Relaxed structures: R-3m Bi2GeTe4(0001) on Pnma SrV2O6(100)

6 cells of Bi2GeTe4(0001) on 2 of SrV2O6(100), with [10-10] along [010]; the film is strained by −2.8% and −3.5% in the plane and +3.7% along its normal. The learned potential PET-MAD placed the film on the substrate, for up to three pairs of terminations. DFT then relaxed up to 6 Å on each side of the interface, with the rest of the substrate held and the rest of the film rigid, and the same atoms of each slab alone.

The strained slab of R-3m Bi2GeTe4(0001) alone (24 Bi, 12 Ge and 48 Te atoms), relaxed in r2SCAN+rVV10:
84
Lattice="7.2916 0 0 0 12.5364 0 0 0 40.32" pbc="T T F"
Te 2.721 1.001 7.202
Te 6.366 3.091 7.202
Te 2.721 5.18 7.203
Te 6.367 7.269 7.203
Te 2.721 9.359 7.202
Te 6.367 11.449 7.202
Bi 0.289 1.001 9.002
Bi 3.935 3.09 9.002
Bi 0.289 5.18 9.002
Bi 3.935 7.269 9.002
Bi 0.29 9.359 9.002
Bi 3.936 11.448 9.002
Te 5.16 1.002 11.163
Te 1.514 3.091 11.163
Te 5.16 5.18 11.162
Te 1.514 7.27 11.162
Te 5.16 9.359 11.162
Te 1.515 11.449 11.162
Ge 2.728 1 12.856
Ge 6.374 3.089 12.856
Ge 2.728 5.179 12.856
Ge 6.374 7.268 12.856
Ge 2.728 9.358 12.856
Ge 6.374 11.447 12.856
Te 0.302 1.001 14.555
Te 3.947 3.091 14.555
Te 0.302 5.18 14.555
Te 3.947 7.27 14.555
Te 0.302 9.359 14.555
Te 3.947 11.448 14.555
Bi 5.164 1.002 16.71
Bi 1.518 3.092 16.71
Bi 5.164 5.181 16.71
Bi 1.518 7.271 16.71
Bi 5.164 9.36 16.71
Bi 1.518 11.449 16.71
Te 2.741 1 18.521
Te 6.387 3.089 18.521
Te 2.741 5.179 18.521
Te 6.387 7.268 18.521
Te 2.741 9.358 18.521
Te 6.387 11.447 18.521
Te 0.289 1.001 21.796
Te 3.934 3.091 21.796
Te 0.289 5.18 21.796
Te 3.934 7.27 21.796
Te 0.289 9.359 21.796
Te 3.934 11.448 21.796
Bi 5.156 1.004 23.608
Bi 1.51 3.093 23.608
Bi 5.156 5.182 23.608
Bi 1.51 7.272 23.608
Bi 5.156 9.361 23.608
Bi 1.51 11.451 23.608
Te 2.728 1.001 25.767
Te 6.374 3.091 25.767
Te 2.728 5.18 25.767
Te 6.374 7.269 25.767
Te 2.728 9.359 25.767
Te 6.374 11.448 25.767
Ge 0.298 1 27.464
Ge 3.943 3.089 27.464
Ge 0.298 5.179 27.464
Ge 3.943 7.268 27.464
Ge 0.298 9.358 27.464
Ge 3.943 11.447 27.464
Te 5.169 1.002 29.148
Te 1.523 3.092 29.148
Te 5.169 5.181 29.148
Te 1.523 7.271 29.148
Te 5.169 9.36 29.148
Te 1.523 11.45 29.148
Bi 2.746 1.004 31.315
Bi 6.391 3.093 31.315
Bi 2.746 5.183 31.315
Bi 6.391 7.272 31.315
Bi 2.746 9.361 31.315
Bi 6.391 11.451 31.315
Te 0.322 1.002 33.124
Te 3.968 3.091 33.124
Te 0.322 5.18 33.124
Te 3.968 7.27 33.124
Te 0.322 9.359 33.124
Te 3.968 11.449 33.124
